Relaxed surfaces of TaPt3 (I4/mmm)

Miller indices refer to the conventional cell with roughly a = 4.0 Å, c = 8.0 Å. A slab's termination, or an adsorbate's site, needn't be the most stable one. Unless it was free, the lattice is the bulk crystal's, which may come from another functional.

A (112) slab (21 Pt and 7 Ta atoms), relaxed in r2SCAN:
28
Lattice="4.8916 0 0 0 5.5679 0 0 0 28.6346" pbc="T T F"
Pt 1.56 0 7.387
Pt 4.081 1.356 7.459
Pt 4.081 4.212 7.459
Ta 1.623 2.784 7.627
Ta 0.031 0 9.625
Pt 4.882 2.784 9.729
Pt 2.444 1.386 9.767
Pt 2.444 4.181 9.767
Pt 3.304 0 12.042
Pt 0.85 1.387 12.026
Ta 3.303 2.784 12.045
Pt 0.85 4.181 12.026
Ta 1.723 0 14.317
Pt 4.169 1.393 14.317
Pt 1.723 2.784 14.317
Pt 4.169 4.175 14.317
Pt 0.141 0 16.592
Pt 2.596 1.387 16.609
Ta 0.142 2.784 16.589
Pt 2.596 4.181 16.609
Pt 1.001 1.386 18.867
Pt 3.455 2.784 18.905
Pt 1.001 4.181 18.867
Ta 3.415 0 19.009
Ta 1.823 2.784 21.007
Pt 1.885 0 21.247
Pt 4.256 1.356 21.176
Pt 4.256 4.212 21.176

A (001) slab (24 Pt and 8 Ta atoms), relaxed in r2SCAN:
32
Lattice="5.5679 0 0 0 5.5679 0 0 0 30.9885" pbc="T T F"
Pt 1.392 1.392 7.732
Pt 1.392 4.176 7.732
Pt 5.085 0 9.107
Pt 3.266 2.784 9.107
Ta 2.612 0 9.551
Ta 0.172 2.784 9.551
Pt 4.176 1.392 11.444
Pt 4.176 4.176 11.444
Pt 1.392 1.392 11.502
Pt 1.392 4.176 11.502
Pt 2.798 0 13.493
Ta 5.539 0 13.479
Ta 2.813 2.784 13.479
Pt 5.554 2.784 13.493
Pt 1.392 1.392 15.483
Pt 4.176 1.392 15.505
Pt 1.392 4.176 15.483
Pt 4.176 4.176 15.505
Pt 0.014 0 17.496
Ta 2.755 0 17.51
Ta 0.029 2.784 17.51
Pt 2.77 2.784 17.496
Pt 1.392 1.392 19.545
Pt 4.176 1.392 19.486
Pt 1.392 4.176 19.545
Pt 4.176 4.176 19.486
Ta 5.396 0 21.438
Ta 2.956 2.784 21.438
Pt 2.302 0 21.882
Pt 0.482 2.784 21.882
Pt 4.176 1.392 23.256
Pt 4.176 4.176 23.256

A (114) slab (21 Pt and 7 Ta atoms), relaxed in r2SCAN with the first 12 atoms held:
28
Lattice="5.5679 0 0 2.7839 6.8687 0 0 0 25.4963" pbc="T T F"
Pt 1.392 0.148 10.71
Pt 4.176 0.148 10.71
Ta 2.784 2.454 11.526
Pt 5.568 2.454 11.526
Pt 4.176 4.76 12.341
Pt 6.96 4.76 12.341
Pt 2.784 0.197 13.156
Ta 5.568 0.197 13.156
Pt 1.392 2.503 13.971
Pt 4.176 2.503 13.971
Pt 2.784 4.809 14.786
Ta 5.568 4.809 14.786
Pt 4.175 4.877 7.559
Pt 6.961 4.877 7.559
Pt 2.784 0.191 8.142
Ta 5.568 0.132 8.459
Pt 1.405 2.42 9.074
Pt 4.162 2.42 9.074
Ta 5.568 4.759 9.759
Pt 2.784 4.634 9.903
Pt 1.388 0.278 15.56
Pt 4.18 0.278 15.56
Ta 2.784 2.519 16.494
Pt 5.568 2.478 16.743
Pt 4.206 4.783 17.168
Pt 6.929 4.783 17.168
Ta 5.568 0.159 17.803
Pt 2.784 0.33 17.976

A (116) slab (27 Pt and 9 Ta atoms), relaxed in r2SCAN:
36
Lattice="5.5679 0 0 0 9.2699 0 0 0 24.5635" pbc="T T F"
Pt 0 1.647 7.488
Ta 2.784 1.886 7.675
Pt 1.419 6.556 7.671
Pt 4.149 6.556 7.671
Pt 2.784 8.746 8.294
Pt 1.378 3.891 8.649
Pt 4.19 3.891 8.649
Ta 0 8.578 8.645
Ta 2.784 5.986 9.842
Pt 1.398 1.357 9.915
Pt 4.17 1.357 9.915
Pt 0 5.913 9.883
Pt 1.391 8.122 11.046
Pt 4.177 8.122 11.046
Ta 0 3.52 11.108
Pt 2.784 3.492 11.083
Pt 0 0.982 12.282
Ta 2.784 0.982 12.282
Pt 1.4 5.617 12.282
Pt 4.168 5.617 12.282
Pt 1.391 3.112 13.518
Pt 4.177 3.112 13.518
Ta 0 7.714 13.456
Pt 2.784 7.742 13.48
Pt 1.398 0.608 14.648
Pt 4.17 0.608 14.648
Ta 2.784 5.248 14.721
Pt 0 5.321 14.68
Ta 0 2.656 15.918
Pt 1.378 7.343 15.914
Pt 4.19 7.343 15.914
Pt 2.784 2.489 16.269
Ta 2.784 0.079 16.889
Pt 1.419 4.678 16.892
Pt 4.149 4.678 16.892
Pt 0 0.318 17.075
